Relaxed structures from a DFT study of P on Si's site next to P on Si's site in Si3N4 (P63/m)

They can include metastable forms and reference structures, such as a clean host or a free molecule. Learned potentials proposed many of the starting structures, and made any amorphous part.

A periodic cell (N96P2Si70, charge -2), relaxed in DD-r2SCAN (24.8% exact exchange):
168
Lattice="0 -13.1054 0 11.3496 -6.5527 0 -3.7832 6.5527 11.5686" pbc="T T T"
N 8.577 -15.269 0.717
Si 5.379 -14.615 0.725
Si 9.965 -14.242 0.726
N 5.193 -12.895 0.726
N 8.905 -11.193 0.706
N 1.36 -11.147 0.723
Si -0.223 -10.444 0.72
Si 7.368 -10.434 0.735
N -0.014 -8.733 0.71
N 4.788 -8.727 0.726
N 7.553 -8.745 0.696
Si 1.571 -8.071 0.717
Si 6.198 -7.712 0.727
N 1.413 -6.358 0.727
N 8.97 -6.357 0.696
N 5.155 -4.598 0.719
Si 3.58 -3.893 0.727
N 1.075 -2.216 0.706
N 3.804 -2.184 0.726
Si 2.413 -1.166 0.724
Si 9.178 -8.101 0.776
N 10 -8.725 2.015
Si 8.918 -5.422 2.148
N 7.55 -4.365 2.14
Si 0.178 -2.688 2.147
N 10.32 -17.475 2.16
Si 7.777 -15.776 2.166
N 6.208 -15.056 2.165
N 2.377 -13.321 2.174
N 9.925 -13.289 2.167
Si 5.15 -11.967 2.181
Si 2.184 -11.602 2.177
Si 9.767 -11.543 2.157
N 6.591 -10.987 2.222
N 3.78 -10.928 2.167
Si 3.974 -9.208 2.173
N 2.391 -8.529 2.16
N 6.152 -6.775 2.168
Si 1.393 -5.422 2.179
Si 5.983 -5.062 2.172
N 0.024 -4.422 2.19
N 2.798 -4.418 2.169
N 8.572 -15.265 3.607
Si 5.377 -14.634 3.615
Si 9.958 -14.242 3.604
N 5.168 -12.918 3.611
N 8.856 -11.161 3.617
N 1.36 -11.111 3.617
Si -0.239 -10.408 3.619
P 7.36 -10.402 3.611
N 7.428 -8.881 3.622
N -0.004 -8.704 3.594
N 4.723 -8.678 3.612
Si 1.582 -8.069 3.617
Si 6.222 -7.754 3.611
N 1.433 -6.358 3.629
N 8.866 -6.297 3.575
N 5.165 -4.595 3.621
Si 3.583 -3.902 3.619
N 1.096 -2.306 3.606
N 3.798 -2.194 3.614
Si 2.395 -1.185 3.61
P -0.927 -0.376 4.157
Si 5.147 -11.968 5.04
N 6.595 -10.994 5.004
Si 0.233 -2.698 5.049
Si 2.178 -11.601 5.055
N 3.777 -10.927 5.057
Si 3.977 -9.208 5.054
N 2.393 -8.525 5.077
N -1.421 -6.754 5.058
N 6.154 -6.776 5.05
Si 9.043 -5.453 5.072
Si 1.378 -5.407 5.063
Si 6.021 -5.057 5.06
Si -1.606 -5.041 5.055
N -0.019 -4.397 5.066
N 2.779 -4.402 5.068
N 7.59 -4.387 5.098
Si 7.8 -2.701 5.066
N 6.219 -1.963 5.054
N -1.245 -1.843 5.101
N 2.377 -0.218 5.055
N -1.092 2.384 5.079
N 8.569 -15.249 6.521
N 5.187 -12.897 6.49
N 1.343 -11.144 6.501
N 8.936 -11.14 6.506
Si -0.231 -10.402 6.509
Si 7.367 -10.434 6.483
N 0.003 -8.7 6.545
N 4.805 -8.733 6.499
N 7.58 -8.744 6.499
Si 1.582 -8.052 6.519
Si 9.163 -8.033 6.485
Si -1.387 -7.692 6.511
Si 6.208 -7.703 6.49
N 1.41 -6.339 6.516
N 5.156 -4.602 6.503
Si 3.584 -3.897 6.508
N 1.068 -2.23 6.517
N 3.8 -2.187 6.498
Si 5.381 -1.513 6.491
Si 2.415 -1.167 6.502
N 8.864 -6.342 6.584
Si 5.149 -11.953 7.936
N 3.771 -10.922 7.936
N 6.549 -10.938 7.926
Si 3.996 -9.216 7.945
N 6.146 -6.763 7.949
Si 0.21 -2.657 7.947
N 6.194 -1.945 7.941
N 2.372 -0.209 7.945
Si 2.184 1.509 7.943
N 2.422 -8.505 7.959
N -1.408 -6.749 7.96
Si 1.378 -5.396 7.958
Si -1.582 -5.036 7.956
Si 5.977 -5.043 7.952
N -0.001 -4.369 7.96
N 2.777 -4.391 7.96
N 7.548 -4.349 7.992
Si 7.767 -2.648 7.963
N -1.365 -1.957 7.958
Si -2.436 1.161 7.977
N -1.027 2.179 7.96
Si 7.351 -10.441 9.385
N 0.001 -8.734 9.408
N 4.801 -8.729 9.394
N 7.567 -8.735 9.387
Si 1.584 -8.063 9.403
Si -1.382 -7.704 9.405
Si 6.192 -7.703 9.392
N 1.402 -6.345 9.404
N -2.422 -4.595 9.398
N 5.139 -4.601 9.4
Si 3.572 -3.887 9.409
N 1.009 -2.169 9.403
N 3.777 -2.182 9.382
Si -2.198 -1.503 9.393
Si 5.364 -1.504 9.39
Si 2.404 -1.151 9.398
N -2.386 0.213 9.424
N 5.172 0.214 9.374
N 1.365 1.961 9.395
Si -0.216 2.661 9.402
N -2.773 4.393 9.405
Si 5.159 -11.972 10.838
N 3.783 -10.926 10.828
N 6.549 -10.937 10.829
Si 3.997 -9.222 10.842
N 2.423 -8.508 10.843
N -1.394 -6.757 10.849
N 6.165 -6.761 10.836
Si 1.37 -5.399 10.849
Si -1.591 -5.044 10.848
Si 5.978 -5.043 10.843
N -0.008 -4.37 10.845
Si 0.203 -2.661 10.848
N -1.377 -1.968 10.843
N 6.189 -1.943 10.806
N 2.369 -0.209 10.842
Si 2.2 1.506 10.844
N 2.759 -4.383 10.859
N 7.558 -4.366 10.861
Si 7.754 -2.646 10.864
Si -2.414 1.157 10.863
N -1.008 2.161 10.85

A periodic cell (N96P2Si70, charge +2), relaxed in r2SCAN:
168
Lattice="0 -13.173 0 11.4081 -6.5865 0 -3.8027 6.5865 11.6245" pbc="T T T"
N 8.624 -15.358 0.73
Si 5.4 -14.697 0.729
Si 10.018 -14.327 0.727
N 5.243 -12.957 0.743
N 1.38 -11.195 0.73
N 8.971 -11.207 0.72
Si -0.211 -10.497 0.726
Si 7.411 -10.489 0.718
N -0.004 -8.777 0.737
N 4.827 -8.767 0.729
Si 1.586 -8.099 0.727
Si 9.206 -8.099 0.719
Si 6.228 -7.765 0.722
N 1.396 -6.377 0.731
N 9.006 -6.383 0.725
N 5.167 -4.662 0.747
Si 3.586 -3.918 0.731
N 1.012 -2.17 0.732
N 3.808 -2.199 0.729
Si 2.424 -1.157 0.727
N 7.611 -8.783 0.761
N 10.391 -17.592 2.181
Si 7.816 -15.86 2.178
N 6.229 -15.163 2.181
N 2.41 -13.373 2.18
N 9.965 -13.366 2.188
Si 5.168 -12.035 2.195
Si 2.209 -11.652 2.181
Si 9.809 -11.648 2.158
N 3.817 -10.967 2.197
Si 4.001 -9.257 2.158
N 10.014 -8.572 2.184
N 2.438 -8.542 2.187
Si 1.368 -5.432 2.182
Si 8.993 -5.435 2.175
Si 6.007 -5.061 2.199
N -0.021 -4.387 2.198
N 2.765 -4.405 2.181
N 7.599 -4.413 2.185
Si 0.211 -2.671 2.182
N 6.612 -10.974 2.251
N 6.201 -6.851 2.26
N 8.624 -15.369 3.632
Si 5.395 -14.717 3.633
Si 10.015 -14.333 3.631
N 5.225 -12.981 3.633
N 1.382 -11.193 3.634
N 8.911 -11.138 3.631
Si -0.21 -10.498 3.632
P 7.383 -10.511 3.632
N -0.005 -8.779 3.63
N 7.542 -8.812 3.633
N 4.865 -8.741 3.633
Si 1.582 -8.099 3.633
Si 9.223 -8.094 3.632
P 6.192 -7.766 3.633
N 1.394 -6.379 3.635
N 8.991 -6.396 3.632
N 5.154 -4.635 3.633
Si 3.567 -3.91 3.634
N 1.011 -2.162 3.634
N 3.798 -2.199 3.635
Si 2.423 -1.15 3.634
N 6.613 -10.974 5.013
N 6.201 -6.851 5.006
Si 5.168 -12.035 5.07
Si 2.209 -11.652 5.088
N 3.817 -10.967 5.069
Si 4.001 -9.257 5.108
N 2.438 -8.542 5.08
N -1.442 -6.78 5.073
Si 1.368 -5.432 5.087
Si 8.993 -5.435 5.089
Si -1.599 -5.062 5.104
Si 6.007 -5.061 5.067
N -0.021 -4.387 5.07
N 2.764 -4.405 5.088
N 7.598 -4.413 5.08
Si 0.211 -2.671 5.085
Si 7.816 -2.688 5.087
N -1.394 -1.985 5.081
N 6.228 -1.99 5.084
N 2.411 -0.2 5.089
N -1.017 2.166 5.082
N 8.623 -15.358 6.535
N 5.243 -12.957 6.522
N 1.381 -11.196 6.54
N 8.972 -11.206 6.541
Si -0.21 -10.497 6.539
Si 7.412 -10.489 6.546
N -0.004 -8.778 6.522
N 4.827 -8.767 6.537
N 7.611 -8.783 6.506
Si 1.586 -8.1 6.541
Si 9.205 -8.099 6.546
Si 6.228 -7.766 6.545
Si -1.39 -7.741 6.535
N 1.398 -6.377 6.539
N 9.004 -6.383 6.538
N 5.165 -4.662 6.519
Si 3.585 -3.917 6.538
N 1.013 -2.169 6.535
N 3.808 -2.199 6.542
Si 5.4 -1.524 6.536
Si 2.425 -1.156 6.543
Si 5.184 -12.016 7.987
N 3.803 -10.978 7.983
N 6.583 -10.987 7.973
Si 4.006 -9.262 8.001
N 2.428 -8.551 7.989
N -1.414 -6.794 7.988
N 6.202 -6.799 7.972
Si 1.379 -5.431 7.996
Si -1.59 -5.073 8.002
Si 6.013 -5.072 7.984
N -0.003 -4.389 7.989
N 2.781 -4.408 7.995
N 7.601 -4.393 7.987
Si 0.21 -2.673 7.992
Si 7.816 -2.676 7.993
N -1.377 -1.971 7.992
N 6.229 -1.974 7.989
N 2.402 -0.207 7.997
Si -2.422 1.158 7.995
Si 2.209 1.518 7.997
N -1.017 2.173 7.99
Si 7.396 -10.498 9.443
N 0.001 -8.784 9.44
N 4.822 -8.764 9.444
N 7.606 -8.782 9.435
Si 1.59 -8.105 9.447
Si -1.381 -7.745 9.444
Si 6.224 -7.745 9.442
N -2.431 -4.619 9.446
N 5.172 -4.626 9.436
Si 3.591 -3.911 9.446
N 1.018 -2.173 9.446
Si -2.212 -1.514 9.447
Si 5.396 -1.518 9.442
Si 2.424 -1.157 9.45
N -2.399 0.208 9.446
N 5.216 0.208 9.438
Si -0.21 2.673 9.446
N -2.785 4.409 9.446
N 1.411 -6.378 9.452
N 3.804 -2.196 9.46
N 1.375 1.962 9.453
Si 5.184 -12.015 10.892
N 3.8 -10.979 10.901
N 6.587 -10.997 10.895
Si 4.012 -9.262 10.898
N 2.427 -8.558 10.9
N -1.403 -6.794 10.9
N 6.19 -6.794 10.895
Si 1.38 -5.43 10.902
Si -1.595 -5.071 10.9
Si 6.016 -5.072 10.884
N -0.001 -4.391 10.908
N 2.78 -4.4 10.916
N 7.601 -4.39 10.904
Si 0.203 -2.676 10.89
Si 7.816 -2.674 10.898
N -1.375 -1.965 10.902
N 6.228 -1.973 10.898
N 2.403 -0.212 10.92
Si -2.423 1.157 10.899
Si 2.211 1.515 10.904
N -1.02 2.175 10.901

A periodic cell (N96P2Si70), relaxed in r2SCAN:
168
Lattice="0 -13.173 0 11.4081 -6.5865 0 -3.8027 6.5865 11.6245" pbc="T T T"
N 8.619 -15.347 0.728
Si 5.402 -14.688 0.73
Si 10.021 -14.327 0.724
N 5.219 -12.96 0.736
N 1.374 -11.203 0.727
N 8.987 -11.193 0.729
Si -0.211 -10.496 0.72
Si 7.411 -10.482 0.748
N -0.007 -8.779 0.714
N 4.831 -8.768 0.73
Si 1.584 -8.107 0.707
Si 6.239 -7.744 0.743
N 1.402 -6.382 0.717
N 9 -6.355 0.74
N 5.172 -4.628 0.73
Si 3.591 -3.916 0.725
N 1.075 -2.227 0.714
N 3.818 -2.198 0.729
Si 2.437 -1.161 0.725
N 7.632 -8.777 0.761
Si 9.22 -8.073 0.812
N 10.38 -17.569 2.173
Si 7.807 -15.836 2.182
N 6.232 -15.128 2.185
N 2.389 -13.385 2.182
N 9.982 -13.377 2.183
Si 5.18 -12.026 2.196
Si 2.213 -11.654 2.182
Si 9.795 -11.656 2.179
N 3.81 -10.976 2.178
N 6.633 -11.043 2.237
Si 4 -9.249 2.182
N 2.409 -8.561 2.162
N 10.174 -8.415 2.233
N 6.209 -6.804 2.192
Si 1.376 -5.445 2.175
Si 8.952 -5.387 2.173
Si 5.996 -5.089 2.187
N -0.02 -4.408 2.182
N 2.776 -4.42 2.175
N 7.575 -4.374 2.188
Si 0.267 -2.713 2.166
N 8.617 -15.347 3.635
Si 5.394 -14.699 3.64
Si 10.02 -14.332 3.633
N 5.191 -12.979 3.637
N 1.389 -11.178 3.633
N 8.914 -11.201 3.633
Si -0.211 -10.5 3.63
P 7.395 -10.45 3.634
N 7.496 -8.914 3.635
N -0.008 -8.781 3.629
N 4.757 -8.72 3.631
Si 1.587 -8.113 3.628
Si 6.253 -7.799 3.633
N 1.402 -6.386 3.632
N 8.977 -6.352 3.631
N 5.159 -4.629 3.634
Si 3.579 -3.919 3.635
N 1.106 -2.289 3.633
N 3.812 -2.205 3.636
Si 2.435 -1.165 3.634
P -1.025 -0.76 3.632
N 6.633 -11.044 5.033
N -1.235 -1.828 5.032
Si 5.181 -12.027 5.078
Si 2.213 -11.655 5.084
N 3.811 -10.977 5.09
Si 4.001 -9.25 5.08
N 2.41 -8.561 5.092
N -1.426 -6.79 5.082
N 6.208 -6.804 5.075
Si 1.376 -5.444 5.089
Si 8.952 -5.387 5.088
Si -1.613 -5.069 5.086
Si 5.996 -5.088 5.081
N -0.021 -4.408 5.083
N 2.776 -4.419 5.095
N 7.575 -4.374 5.078
Si 0.267 -2.712 5.1
Si 7.806 -2.663 5.088
N 6.231 -1.956 5.095
N 2.39 -0.213 5.086
N -1.028 2.19 5.086
N 8.617 -15.346 6.542
N 5.221 -12.961 6.539
N 1.375 -11.204 6.538
N 8.987 -11.191 6.537
Si -0.21 -10.497 6.538
Si 7.411 -10.482 6.521
N -0.007 -8.778 6.542
N 4.833 -8.77 6.533
N 7.631 -8.776 6.507
Si 1.585 -8.106 6.544
Si 9.22 -8.073 6.452
Si -1.388 -7.74 6.54
Si 6.239 -7.743 6.523
N 1.403 -6.381 6.548
N 8.997 -6.356 6.52
N 5.171 -4.628 6.539
Si 3.591 -3.915 6.547
N 3.818 -2.198 6.546
Si 2.437 -1.161 6.545
N 1.075 -2.226 6.553
Si 5.402 -1.516 6.554
N -1.364 -1.95 7.94
Si 5.188 -12.014 7.992
N 3.805 -10.976 7.994
N 6.591 -10.989 7.969
Si 4.018 -9.259 7.988
N 2.43 -8.554 7.993
N -1.413 -6.789 7.991
N 6.201 -6.796 7.985
Si 1.384 -5.428 8.001
Si -1.587 -5.064 7.994
Si 6.012 -5.072 7.989
N 0.001 -4.389 7.996
N 2.789 -4.413 8.007
N 7.602 -4.388 7.99
Si 0.216 -2.671 7.989
Si 7.813 -2.673 7.998
N 6.231 -1.964 8.013
N 2.4 -0.208 7.995
Si -2.423 1.159 7.984
Si 2.213 1.518 7.993
N -1.018 2.177 7.99
Si 7.397 -10.494 9.433
N 0.002 -8.781 9.445
N 4.826 -8.763 9.444
N 7.612 -8.78 9.428
Si 1.594 -8.103 9.448
Si -1.381 -7.742 9.446
Si 6.228 -7.741 9.439
N -2.427 -4.615 9.442
N 5.179 -4.617 9.448
N 1.02 -2.174 9.446
Si -2.202 -1.517 9.408
N -2.393 0.207 9.433
N 5.219 0.21 9.449
N 1.378 1.967 9.447
Si -0.207 2.673 9.443
N -2.784 4.413 9.447
N 1.413 -6.376 9.455
Si 3.596 -3.91 9.46
N 3.809 -2.195 9.463
Si 5.402 -1.516 9.48
Si 2.425 -1.156 9.452
Si 5.184 -12.013 10.9
N 3.801 -10.975 10.9
N 6.588 -10.993 10.888
Si 4.014 -9.26 10.896
N 2.432 -8.551 10.9
N -1.407 -6.792 10.9
N 6.193 -6.791 10.896
Si 1.384 -5.424 10.908
Si -1.591 -5.066 10.898
Si 6.019 -5.066 10.896
N 0 -4.388 10.9
N 2.788 -4.402 10.925
N 7.607 -4.39 10.894
Si 0.212 -2.67 10.899
Si 7.82 -2.672 10.904
N -1.375 -1.967 10.877
N 6.24 -1.95 10.948
N 2.401 -0.21 10.906
Si -2.419 1.155 10.888
Si 2.211 1.514 10.903
N -1.014 2.17 10.893

A periodic cell (N96P2Si70, charge -2), relaxed in r2SCAN:
168
Lattice="0 -13.173 0 11.4081 -6.5865 0 -3.8027 6.5865 11.6245" pbc="T T T"
N 8.621 -15.346 0.72
Si 5.406 -14.691 0.729
Si 10.017 -14.315 0.729
N 5.219 -12.962 0.729
N 1.366 -11.205 0.726
N 8.951 -11.25 0.71
Si -0.224 -10.498 0.723
Si 7.406 -10.487 0.737
N -0.013 -8.778 0.713
N 4.813 -8.771 0.73
N 7.593 -8.789 0.701
Si 1.579 -8.112 0.722
Si 6.23 -7.752 0.731
N 1.421 -6.39 0.732
N 9.016 -6.389 0.698
N 5.18 -4.622 0.722
Si 3.598 -3.914 0.73
N 1.081 -2.227 0.709
N 3.823 -2.195 0.73
Si 2.425 -1.172 0.727
Si 9.227 -8.141 0.779
N 10.051 -8.763 2.03
N 7.588 -4.386 2.149
N 10.372 -17.566 2.17
Si 7.817 -15.856 2.176
N 6.24 -15.132 2.176
N 2.388 -13.39 2.184
N 9.976 -13.357 2.178
Si 5.176 -12.029 2.191
Si 2.195 -11.663 2.187
Si 9.817 -11.604 2.168
N 3.799 -10.985 2.177
N 6.624 -11.045 2.23
Si 3.994 -9.256 2.184
N 2.404 -8.572 2.172
N 6.183 -6.81 2.179
Si 1.399 -5.449 2.19
Si 8.962 -5.449 2.156
Si 6.013 -5.088 2.182
N 0.024 -4.443 2.2
N 2.812 -4.441 2.18
Si 0.177 -2.699 2.157
N 8.616 -15.343 3.624
Si 5.405 -14.71 3.633
Si 10.01 -14.316 3.621
N 5.194 -12.985 3.628
N 1.366 -11.169 3.634
N 8.903 -11.217 3.634
Si -0.24 -10.462 3.636
P 7.397 -10.452 3.628
N 7.472 -8.922 3.639
N -0.004 -8.749 3.611
N 4.748 -8.723 3.63
Si 1.59 -8.11 3.635
Si 6.253 -7.794 3.629
N 1.441 -6.391 3.646
N 8.902 -6.331 3.587
N 5.191 -4.619 3.638
Si 3.601 -3.923 3.636
N 1.101 -2.317 3.624
N 3.817 -2.206 3.632
Si 2.408 -1.191 3.628
P -0.932 -0.379 4.175
N 6.628 -11.052 5.03
Si 5.173 -12.03 5.065
Si 2.19 -11.661 5.08
N 3.796 -10.984 5.082
Si 3.997 -9.256 5.078
N 2.406 -8.569 5.102
N -1.429 -6.788 5.082
N 6.186 -6.811 5.074
Si 9.093 -5.487 5.095
Si 1.386 -5.436 5.088
Si -1.614 -5.066 5.08
Si 6.054 -5.083 5.084
N -0.018 -4.42 5.09
N 2.794 -4.426 5.093
N 7.631 -4.411 5.122
Si 0.234 -2.711 5.074
Si 7.841 -2.716 5.09
N 6.252 -1.974 5.078
N -1.255 -1.857 5.127
N 2.389 -0.219 5.08
N -1.097 2.396 5.104
N 5.214 -12.964 6.521
N 1.35 -11.202 6.533
N 8.982 -11.197 6.538
Si -0.232 -10.456 6.541
Si 7.405 -10.488 6.515
N 4.83 -8.777 6.53
N 7.618 -8.789 6.531
Si 9.211 -8.075 6.52
Si -1.394 -7.731 6.542
Si 6.24 -7.742 6.522
N 1.418 -6.372 6.547
N 5.183 -4.626 6.535
Si 3.603 -3.918 6.54
N 1.073 -2.241 6.549
N 3.82 -2.198 6.53
Si 5.409 -1.522 6.522
Si 2.428 -1.173 6.534
N 8.613 -15.327 6.552
N 0.003 -8.745 6.576
Si 1.59 -8.094 6.55
N 8.91 -6.377 6.617
Si 5.176 -12.015 7.974
N 3.79 -10.978 7.975
N 6.583 -10.995 7.965
Si 4.016 -9.263 7.983
N 2.435 -8.549 7.997
N -1.415 -6.784 7.998
N 6.176 -6.797 7.988
Si 1.385 -5.424 7.997
Si -1.59 -5.062 7.994
Si 6.008 -5.069 7.99
N 0 -4.391 7.999
N 2.791 -4.415 7.999
N 7.587 -4.372 8.03
Si 0.212 -2.671 7.987
Si 7.808 -2.661 8.001
N -1.371 -1.968 7.998
N 6.227 -1.956 7.979
N 2.384 -0.209 7.984
Si -2.449 1.166 8.016
Si 2.196 1.516 7.981
N -1.032 2.189 7.998
Si 7.39 -10.494 9.43
N 4.826 -8.773 9.439
N 7.606 -8.78 9.433
Si 1.592 -8.104 9.449
Si -1.389 -7.743 9.45
Si 6.223 -7.742 9.437
N 1.41 -6.378 9.449
N -2.435 -4.618 9.443
N 5.166 -4.625 9.445
N 1.015 -2.179 9.449
N 3.797 -2.193 9.428
Si -2.208 -1.511 9.44
Si 5.392 -1.512 9.435
Si 2.417 -1.157 9.443
N 5.199 0.215 9.419
N 1.371 1.97 9.441
Si -0.217 2.674 9.448
N -2.788 4.416 9.45
N 0 -8.779 9.454
Si 3.59 -3.907 9.455
N -2.397 0.213 9.471
Si 5.186 -12.033 10.889
N 3.802 -10.982 10.88
N 6.583 -10.994 10.881
Si 4.018 -9.269 10.894
N 2.436 -8.551 10.896
N -1.402 -6.791 10.902
N 6.197 -6.795 10.889
Si 1.377 -5.427 10.902
Si -1.599 -5.07 10.901
Si 6.009 -5.069 10.895
N -0.008 -4.393 10.897
N 2.774 -4.406 10.911
N 7.597 -4.388 10.914
Si 0.205 -2.675 10.901
Si 7.795 -2.659 10.916
N -1.383 -1.978 10.897
N 6.221 -1.953 10.858
N 2.381 -0.209 10.894
Si -2.427 1.163 10.916
Si 2.211 1.514 10.896
N -1.013 2.171 10.903
